Relaxed structures from a DFT study of these cases:
- tricarbonyl(trimethylenemethane)ruthenium adsorbed on a full inhibitor layer of acetic acid (bound by AcOH → C2H3O* + O* + ½ H2; 3.9 per nm²) on bare Mo(110)
- the reaction Ru(tmm)(CO)3 → C7H5O3Ru* + H* (by C-H scission; Ru(tmm)(CO)3 = tricarbonyl(trimethylenemethane)ruthenium) at a full inhibitor layer of acetic acid (bound by AcOH → C2H3O* + O* + ½ H2; 3.9 per nm²) on bare Mo(110)
- the reaction Ru(tmm)(CO)3 → Ru(tmm)(CO)2* + CO* (Ru(tmm)(CO)3 = tricarbonyl(trimethylenemethane)ruthenium) at a full inhibitor layer of acetic acid (bound by AcOH → C2H3O* + O* + ½ H2; 3.9 per nm²) on bare Mo(110)
- the reaction [O]* + Ru(tmm)(CO)3 → [O]Ru(tmm)(CO)2* + CO (Ru(tmm)(CO)3 = tricarbonyl(trimethylenemethane)ruthenium) at a full inhibitor layer of acetic acid (bound by AcOH → C2H3O* + O* + ½ H2; 3.9 per nm²) on bare Mo(110)
- tricarbonyl(trimethylenemethane)ruthenium adsorbed on a full inhibitor layer of acetic acid (bound by AcOH → C2H3O* + O* + ½ H2; 3.9 per nm²), less one molecule per cell, on bare Mo(110)
- the reaction [O]* + Ru(tmm)(CO)3 → [O]Ru(tmm)(CO)2* + CO (Ru(tmm)(CO)3 = tricarbonyl(trimethylenemethane)ruthenium) at a full inhibitor layer of acetic acid (bound by AcOH → C2H3O* + O* + ½ H2; 3.9 per nm²), less one molecule per cell, on bare Mo(110)
- the reaction Ru(tmm)(CO)3 → C7H5O3Ru* + H* (by C-H scission; Ru(tmm)(CO)3 = tricarbonyl(trimethylenemethane)ruthenium) at a full inhibitor layer of acetic acid (bound by AcOH → C2H3O* + O* + ½ H2; 3.9 per nm²), less one molecule per cell, on bare Mo(110)
- the reaction Ru(tmm)(CO)3 → Ru(tmm)(CO)2* + CO* (Ru(tmm)(CO)3 = tricarbonyl(trimethylenemethane)ruthenium) at a full inhibitor layer of acetic acid (bound by AcOH → C2H3O* + O* + ½ H2; 3.9 per nm²), less one molecule per cell, on bare Mo(110)

They can include metastable forms and reference structures, such as a clean host or a free molecule. Learned potentials proposed many of the starting structures, and made any amorphous part.

A slab (C17H21Mo88O13Ru), relaxed in r2SCAN+rVV10 with the first 44 atoms held:
140
Lattice="12.9631 0 0 -6.1003 11.8623 0 0 0 27.5" pbc="T T F"
Mo 6.482 0 6
Mo 9.15 0.539 6
Mo 11.819 1.078 6
Mo 1.525 1.618 6
Mo 4.194 2.157 6
Mo 6.863 2.696 6
Mo 9.532 3.235 6
Mo -0.762 3.774 6
Mo 1.906 4.314 6
Mo 4.575 4.853 6
Mo 7.244 5.392 6
Mo -3.05 5.931 6
Mo -0.381 6.47 6
Mo 2.288 7.01 6
Mo 4.957 7.549 6
Mo 7.625 8.088 6
Mo -2.669 8.627 6
Mo 0 9.166 6
Mo 2.669 9.706 6
Mo 5.338 10.245 6
Mo -4.957 10.784 6
Mo -2.288 11.323 6
Mo 0 0 8.223
Mo 2.669 0.539 8.223
Mo 5.338 1.078 8.223
Mo 8.007 1.618 8.223
Mo 10.676 2.157 8.223
Mo 0.381 2.696 8.223
Mo 3.05 3.235 8.223
Mo 5.719 3.774 8.223
Mo 8.388 4.314 8.223
Mo -1.906 4.853 8.223
Mo 0.763 5.392 8.223
Mo 3.431 5.931 8.223
Mo 6.1 6.47 8.223
Mo 8.769 7.01 8.223
Mo -1.525 7.549 8.223
Mo 1.144 8.088 8.223
Mo 3.813 8.627 8.223
Mo 6.482 9.166 8.223
Mo -3.813 9.706 8.223
Mo -1.144 10.245 8.223
Mo 1.525 10.784 8.223
Mo 4.194 11.323 8.223
Mo 1.542 1.615 10.43
Mo 4.188 2.158 10.448
Mo 6.851 2.722 10.438
Mo 1.888 4.311 10.411
Mo 4.598 4.845 10.413
Mo 7.267 5.42 10.437
Mo -3.048 5.927 10.427
Mo 2.322 7.001 10.424
Mo 0.031 9.16 10.403
Mo 0.38 11.822 10.439
Mo 9.132 0.568 10.503
Mo 11.794 1.086 10.47
Mo 9.509 3.263 10.498
Mo -0.756 3.751 10.452
Mo -0.377 6.469 10.473
Mo 4.998 7.553 10.496
Mo 7.623 8.104 10.484
Mo -2.637 8.643 10.486
Mo 2.69 9.706 10.49
Mo 5.327 10.257 10.493
Mo -4.93 10.764 10.459
Mo -2.29 11.32 10.49
Mo 0.062 0.084 12.574
Mo 5.382 1.121 12.609
Mo 3.069 3.25 12.568
Mo 5.733 3.81 12.574
Mo 8.408 4.275 12.65
Mo 0.787 5.371 12.556
Mo 3.394 5.883 12.61
Mo 6.051 6.483 12.635
Mo -1.517 7.581 12.624
Mo 1.462 10.822 12.622
Mo 2.678 0.613 12.72
Mo 7.935 1.613 12.678
Mo 0.287 2.747 12.652
Mo -1.835 4.911 12.654
Mo 8.837 7.025 12.669
Mo 1.163 8.071 12.698
Mo 3.874 8.672 12.689
Mo -3.879 9.709 12.663
Mo 10.677 2.227 12.757
Mo -1.152 10.234 12.795
Mo 4.167 11.331 12.811
Mo 6.386 9.443 12.878
O 4.489 6.99 13.802
O 8.619 0.095 13.861
O 9.047 2.808 13.862
O -0.283 4.317 13.881
O 1.875 6.495 13.889
H 6.864 10.777 14.014
C 4.616 2.439 14.1
O 7.218 7.466 14.081
C -0.631 1.339 14.18
O 9.513 5.428 14.16
C -2.484 6.431 14.189
C 8.078 8.545 14.212
C 0.629 9.298 14.185
O 11.008 0.92 14.307
O 3.272 2.087 14.279
O -3.65 11.084 14.295
C 4.712 9.643 14.375
O 0.294 10.514 14.44
C -2.291 11.076 14.356
H 4.743 10.726 14.654
H 5.982 3.93 14.938
C 5.197 3.209 15.258
H 0.952 2.171 15.392
C -0.038 1.722 15.506
Ru 1.545 7.866 15.524
C -2.012 6.689 15.588
H -1.61 7.697 15.682
C 8.415 8.789 15.66
C 4.273 9.018 15.659
C -1.855 11.525 15.73
H 5.256 0.058 15.762
H 4.421 3.778 15.778
H -1.215 5.977 15.836
H -3.523 9.128 15.783
H 2.555 10.328 15.761
H -0.691 2.425 16.03
H 5.707 2.54 15.959
H 6.004 7.837 16.015
H 3.537 0.41 16.093
H 0.078 0.819 16.118
H 7.757 9.557 16.074
H 8.272 7.868 16.23
C 2.935 9.393 16.173
H -2.828 6.558 16.303
C 5.04 8.166 16.366
H -1.892 10.668 16.411
C 2.22 6.621 16.787
C 0.471 8.601 16.791
H 4.679 7.757 17.304
H 2.919 9.423 17.261
O 2.571 5.861 17.571
O -0.235 9.05 17.584

A slab (C17H21Mo88O13Ru), relaxed in r2SCAN+rVV10 with the first 44 atoms held:
140
Lattice="12.9631 0 0 -6.1003 11.8623 0 0 0 27.5" pbc="T T F"
Mo 6.482 0 6
Mo 9.15 0.539 6
Mo 11.819 1.078 6
Mo 1.525 1.618 6
Mo 4.194 2.157 6
Mo 6.863 2.696 6
Mo 9.532 3.235 6
Mo -0.762 3.774 6
Mo 1.906 4.314 6
Mo 4.575 4.853 6
Mo 7.244 5.392 6
Mo -3.05 5.931 6
Mo -0.381 6.47 6
Mo 2.288 7.01 6
Mo 4.957 7.549 6
Mo 7.625 8.088 6
Mo -2.669 8.627 6
Mo 0 9.166 6
Mo 2.669 9.706 6
Mo 5.338 10.245 6
Mo -4.957 10.784 6
Mo -2.288 11.323 6
Mo 0 0 8.223
Mo 2.669 0.539 8.223
Mo 5.338 1.078 8.223
Mo 8.007 1.618 8.223
Mo 10.676 2.157 8.223
Mo 0.381 2.696 8.223
Mo 3.05 3.235 8.223
Mo 5.719 3.774 8.223
Mo 8.388 4.314 8.223
Mo -1.906 4.853 8.223
Mo 0.763 5.392 8.223
Mo 3.431 5.931 8.223
Mo 6.1 6.47 8.223
Mo 8.769 7.01 8.223
Mo -1.525 7.549 8.223
Mo 1.144 8.088 8.223
Mo 3.813 8.627 8.223
Mo 6.482 9.166 8.223
Mo -3.813 9.706 8.223
Mo -1.144 10.245 8.223
Mo 1.525 10.784 8.223
Mo 4.194 11.323 8.223
Mo 11.81 1.09 10.448
Mo 6.858 2.726 10.442
Mo -0.758 3.761 10.441
Mo 1.894 4.314 10.411
Mo 4.609 4.851 10.425
Mo 9.901 5.932 10.443
Mo 2.328 7.007 10.426
Mo 0.036 9.159 10.403
Mo 5.309 10.262 10.444
Mo 0.382 11.823 10.437
Mo 9.137 0.576 10.463
Mo 1.534 1.613 10.454
Mo 4.186 2.153 10.455
Mo 9.518 3.266 10.504
Mo 7.266 5.422 10.465
Mo -0.386 6.483 10.458
Mo 4.988 7.553 10.504
Mo 7.613 8.09 10.474
Mo -2.649 8.654 10.481
Mo 2.685 9.699 10.481
Mo -4.945 10.767 10.489
Mo -2.293 11.327 10.502
Mo 0.769 5.404 12.528
Mo -0.017 0.191 12.595
Mo 5.403 1.123 12.615
Mo 3.072 3.247 12.574
Mo 5.744 3.786 12.593
Mo -1.821 4.92 12.649
Mo 3.408 5.875 12.631
Mo -1.596 7.599 12.593
Mo 1.511 10.814 12.595
Mo 2.698 0.599 12.737
Mo 7.969 1.607 12.667
Mo 10.706 2.206 12.694
Mo 0.315 2.812 12.701
Mo 8.456 4.267 12.697
Mo 6.075 6.411 12.728
Mo 8.732 7.146 12.707
Mo 1.148 8.056 12.7
Mo 3.928 8.604 12.738
Mo -3.839 9.725 12.691
Mo 4.187 11.311 12.712
Mo 6.472 9.277 12.799
Mo -1.132 10.229 12.801
H 7.356 10.602 13.672
O 8.694 0.096 13.814
O 9.116 2.734 13.862
O -0.276 4.389 13.898
O 1.861 6.452 13.865
O 4.485 6.949 13.895
O 11.406 0.72 14.123
C 4.621 2.428 14.111
O 9.706 5.16 14.221
C -2.632 6.391 14.154
C 0.727 9.338 14.193
C -0.496 1.602 14.253
O 3.277 2.068 14.282
O 7.35 6.898 14.323
C 7.585 8.255 14.333
C 4.666 9.824 14.267
O -3.581 11.046 14.331
H 5.809 9.949 14.427
O 0.315 10.532 14.417
C -2.225 11.07 14.382
H 5.963 3.936 14.955
C 5.193 3.197 15.273
Ru 2.03 8.107 15.322
C -2.012 6.764 15.472
H -1.643 7.793 15.469
H 2.23 10.74 15.625
C -0.114 1.86 15.673
H 0.777 2.486 15.721
H -1.175 6.09 15.687
C 7.968 8.695 15.718
C 4.246 10.04 15.673
H 5.315 0.064 15.787
H 4.411 3.75 15.8
H -4.755 9.753 15.769
C -1.786 11.506 15.757
H 5.719 2.534 15.968
H 3.593 0.366 16.146
H -4.141 8.121 16.08
C 2.812 9.934 16.065
H 0.084 0.914 16.186
H -0.933 2.369 16.191
H -2.743 6.656 16.279
C 3.388 7.256 16.37
H 7.125 8.482 16.383
H 6.199 10.513 16.381
H -1.796 10.629 16.415
C 5.154 10.369 16.618
C 0.865 8.091 16.72
O 4.169 6.775 17.052
H 2.734 10.012 17.149
O 0.114 8.157 17.595
H 4.855 10.524 17.647

A slab (C10H15Mo88O10), relaxed in r2SCAN+rVV10 with the first 44 atoms held:
123
Lattice="12.9631 0 0 -6.1003 11.8623 0 0 0 25" pbc="T T F"
Mo 6.482 0 6
Mo 9.15 0.539 6
Mo 11.819 1.078 6
Mo 1.525 1.618 6
Mo 4.194 2.157 6
Mo 6.863 2.696 6
Mo 9.532 3.235 6
Mo -0.762 3.774 6
Mo 1.906 4.314 6
Mo 4.575 4.853 6
Mo 7.244 5.392 6
Mo -3.05 5.931 6
Mo -0.381 6.47 6
Mo 2.288 7.01 6
Mo 4.957 7.549 6
Mo 7.625 8.088 6
Mo -2.669 8.627 6
Mo 0 9.166 6
Mo 2.669 9.706 6
Mo 5.338 10.245 6
Mo -4.957 10.784 6
Mo -2.288 11.323 6
Mo 0 0 8.223
Mo 2.669 0.539 8.223
Mo 5.338 1.078 8.223
Mo 8.007 1.618 8.223
Mo 10.676 2.157 8.223
Mo 0.381 2.696 8.223
Mo 3.05 3.235 8.223
Mo 5.719 3.774 8.223
Mo 8.388 4.314 8.223
Mo -1.906 4.853 8.223
Mo 0.763 5.392 8.223
Mo 3.431 5.931 8.223
Mo 6.1 6.47 8.223
Mo 8.769 7.01 8.223
Mo -1.525 7.549 8.223
Mo 1.144 8.088 8.223
Mo 3.813 8.627 8.223
Mo 6.482 9.166 8.223
Mo -3.813 9.706 8.223
Mo -1.144 10.245 8.223
Mo 1.525 10.784 8.223
Mo 4.194 11.323 8.223
Mo 1.897 4.329 10.441
Mo 0.02 9.154 10.367
Mo 5.32 10.279 10.387
Mo -4.921 10.782 10.449
Mo 0.39 11.823 10.421
Mo 9.157 0.561 10.497
Mo 11.836 1.075 10.471
Mo 1.533 1.623 10.467
Mo 4.173 2.159 10.472
Mo 6.851 2.706 10.461
Mo 9.52 3.253 10.506
Mo -0.755 3.762 10.465
Mo 4.601 4.864 10.454
Mo 7.254 5.415 10.467
Mo 9.9 5.932 10.463
Mo -0.388 6.474 10.468
Mo 2.316 7.026 10.454
Mo 4.966 7.561 10.487
Mo 7.621 8.08 10.467
Mo -2.659 8.635 10.484
Mo 2.679 9.706 10.456
Mo -2.289 11.338 10.485
Mo 12.928 0.065 12.59
Mo 3.086 3.273 12.612
Mo 5.728 3.813 12.6
Mo 0.787 5.438 12.572
Mo -1.517 7.617 12.615
Mo 1.142 8.086 12.63
Mo 3.977 8.69 12.639
Mo 6.549 9.252 12.591
Mo -1.122 10.256 12.642
Mo 1.459 10.696 12.574
Mo 2.651 0.571 12.744
Mo 5.405 1.081 12.655
Mo 7.932 1.547 12.696
Mo 10.657 2.228 12.692
Mo 0.256 2.787 12.707
Mo 8.417 4.246 12.672
Mo -1.826 4.916 12.68
Mo 3.411 5.914 12.697
Mo -3.886 9.752 12.671
Mo 4.158 11.264 12.686
Mo 6.105 6.419 12.755
Mo 8.783 7.049 12.759
O 1.858 6.639 13.827
O 4.523 7.155 13.849
O 2.567 11.831 13.808
O 9.067 2.727 13.877
O -0.248 4.371 13.908
O 11.395 0.603 14.114
C 4.601 2.379 14.133
O 9.593 5.402 14.135
C -0.53 1.519 14.227
C -2.502 6.5 14.194
O 3.246 2.022 14.277
O 7.367 7.094 14.325
C 7.431 8.478 14.314
O -3.449 11.015 14.341
C -2.083 10.973 14.337
H 5.987 3.75 15.108
C 5.147 3.077 15.354
C -0.105 1.737 15.644
C -2.038 6.771 15.592
H -1.449 7.69 15.631
H 0.785 2.365 15.688
C 7.711 9.011 15.688
H 7.761 10.097 15.695
C -1.53 11.272 15.7
H -0.443 11.343 15.694
H 4.369 3.667 15.845
H -1.41 5.943 15.939
H 4.133 0.335 16.091
H 0.115 0.777 16.124
H 5.556 2.347 16.062
H -4.319 8.613 16.099
H -0.91 2.227 16.201
H -2.895 6.862 16.265
H 6.894 8.682 16.339
H -1.83 10.462 16.375
